Relaxed structures from a DFT study of the reaction H(g) + F* → HF(g) (abstraction by a radical) at a surface Ge atom on F-covered Ge(111)

They can include metastable forms and reference structures, such as a clean host or a free molecule. Learned potentials proposed many of the starting structures, and made any amorphous part.

A slab (F9Ge72H9), relaxed in r2SCAN+rVV10 with the first 27 atoms held:
90
Lattice="12.0007 0 0 -6.0004 10.3929 0 0 0 30" pbc="T T F"
H 0 0 6
H 4 0 6
H 8.001 0 6
H -2 3.464 6
H 2 3.464 6
H 6 3.464 6
H -4 6.929 6
H 0 6.929 6
H 4 6.929 6
Ge 0 0 7.54
Ge 4 0 7.54
Ge 8.001 0 7.54
Ge -2 3.464 7.54
Ge 2 3.464 7.54
Ge 6 3.464 7.54
Ge -4 6.929 7.54
Ge 0 6.929 7.54
Ge 4 6.929 7.54
Ge 0 2.309 8.357
Ge 4 2.309 8.357
Ge 8.001 2.309 8.357
Ge -2 5.774 8.357
Ge 2 5.774 8.357
Ge 6 5.774 8.357
Ge -4 9.238 8.357
Ge 0 9.238 8.357
Ge 4 9.238 8.357
Ge 0.003 2.308 10.794
Ge 4.003 2.308 10.794
Ge 8.003 2.308 10.794
Ge -1.997 5.772 10.794
Ge 2.003 5.772 10.794
Ge 6.003 5.772 10.794
Ge -3.998 9.236 10.794
Ge 0.003 9.236 10.794
Ge 4.003 9.236 10.794
Ge 2.004 1.152 11.611
Ge 6.005 1.152 11.611
Ge 10.005 1.152 11.611
Ge 0.004 4.616 11.611
Ge 4.005 4.617 11.611
Ge 8.005 4.616 11.611
Ge -1.996 8.081 11.611
Ge 2.004 8.081 11.611
Ge 6.005 8.081 11.611
Ge 2.007 1.151 14.056
Ge 6.007 1.151 14.056
Ge 10.007 1.151 14.056
Ge 0.007 4.615 14.056
Ge 4.007 4.615 14.056
Ge 8.007 4.615 14.056
Ge -1.994 8.079 14.056
Ge 2.007 8.08 14.057
Ge 6.007 8.08 14.056
Ge -1.992 3.459 14.878
Ge 2.008 3.46 14.878
Ge 6.009 3.459 14.878
Ge -3.992 6.924 14.878
Ge 0.008 6.924 14.878
Ge 4.009 6.924 14.878
Ge -5.992 10.388 14.878
Ge -1.992 10.388 14.878
Ge 2.009 10.388 14.879
Ge -1.99 3.458 17.327
Ge 2.01 3.458 17.329
Ge 6.011 3.458 17.327
Ge -3.991 6.923 17.328
Ge 0.01 6.922 17.328
Ge 4.01 6.922 17.328
Ge -5.99 10.387 17.328
Ge -1.99 10.387 17.328
Ge 2.01 10.387 17.329
Ge 0.011 2.302 18.073
Ge 4.012 2.302 18.072
Ge 8.012 2.303 18.073
Ge -1.989 5.767 18.071
Ge 2.011 5.767 18.073
Ge 6.012 5.766 18.073
Ge -3.989 9.232 18.073
Ge 0.011 9.231 18.073
Ge 4.012 9.231 18.072
F 0.014 2.301 19.807
F 4.015 2.301 19.807
F 8.014 2.305 19.807
F -1.986 5.764 19.806
F 2.015 5.768 19.807
F 6.015 5.764 19.807
F -3.985 9.231 19.807
F 0.013 9.23 19.807
F 4.017 9.229 19.807

A slab (F8Ge72H9), relaxed in r2SCAN+rVV10 with the first 27 atoms held:
89
Lattice="12.0007 0 0 -6.0004 10.3929 0 0 0 30" pbc="T T F"
H 0 0 6
H 4 0 6
H 8.001 0 6
H -2 3.464 6
H 2 3.464 6
H 6 3.464 6
H -4 6.929 6
H 0 6.929 6
H 4 6.929 6
Ge 0 0 7.54
Ge 4 0 7.54
Ge 8.001 0 7.54
Ge -2 3.464 7.54
Ge 2 3.464 7.54
Ge 6 3.464 7.54
Ge -4 6.929 7.54
Ge 0 6.929 7.54
Ge 4 6.929 7.54
Ge 0 2.309 8.357
Ge 4 2.309 8.357
Ge 8.001 2.309 8.357
Ge -2 5.774 8.357
Ge 2 5.774 8.357
Ge 6 5.774 8.357
Ge -4 9.238 8.357
Ge 0 9.238 8.357
Ge 4 9.238 8.357
Ge 0.005 2.308 10.793
Ge 4.002 2.308 10.793
Ge 8.004 2.307 10.793
Ge -1.995 5.772 10.793
Ge 2.003 5.771 10.792
Ge 6.002 5.772 10.793
Ge -3.997 9.236 10.799
Ge 0.003 9.234 10.793
Ge 4.003 9.234 10.793
Ge 2.001 1.156 11.624
Ge 6.001 1.153 11.613
Ge 10.003 1.153 11.614
Ge 0.001 4.618 11.616
Ge 4.001 4.618 11.619
Ge 8.001 4.619 11.614
Ge -1.997 8.081 11.626
Ge 2.001 8.083 11.617
Ge 5.999 8.081 11.624
Ge 10.009 1.15 14.055
Ge 2.008 1.17 14.071
Ge 6.006 1.15 14.055
Ge 0.016 4.621 14.056
Ge 3.999 4.62 14.06
Ge 8.007 4.616 14.055
Ge -1.975 8.068 14.073
Ge 2.007 8.068 14.057
Ge 5.991 8.068 14.071
Ge -1.996 3.467 14.884
Ge 1.998 3.481 14.932
Ge 5.997 3.466 14.886
Ge -4 6.932 14.888
Ge 0.016 6.919 14.934
Ge 3.985 6.922 14.933
Ge -5.997 10.39 14.887
Ge -2.003 10.39 14.887
Ge 2 10.388 14.885
Ge 4.024 0 17.33
Ge -1.977 3.463 17.327
Ge 6.004 3.462 17.331
Ge -3.989 6.907 17.331
Ge -5.996 10.39 17.33
Ge 2.012 10.373 17.328
Ge 2.015 3.659 17.379
Ge 0.194 6.816 17.382
Ge 3.839 6.817 17.38
Ge 3.951 2.339 18.049
Ge -1.944 5.804 18.048
Ge 0.001 9.173 18.049
Ge 0.052 2.34 18.051
Ge 8.003 2.308 18.067
Ge 5.95 5.801 18.05
Ge -3.995 9.235 18.059
Ge 4 9.178 18.051
Ge 1.998 5.774 18.763
F 0.024 2.333 19.789
F 3.993 2.331 19.788
F 8.013 2.305 19.801
F -1.961 5.77 19.787
F 5.979 5.768 19.789
F -3.99 9.233 19.795
F 0.02 9.205 19.788
F 3.994 9.206 19.79
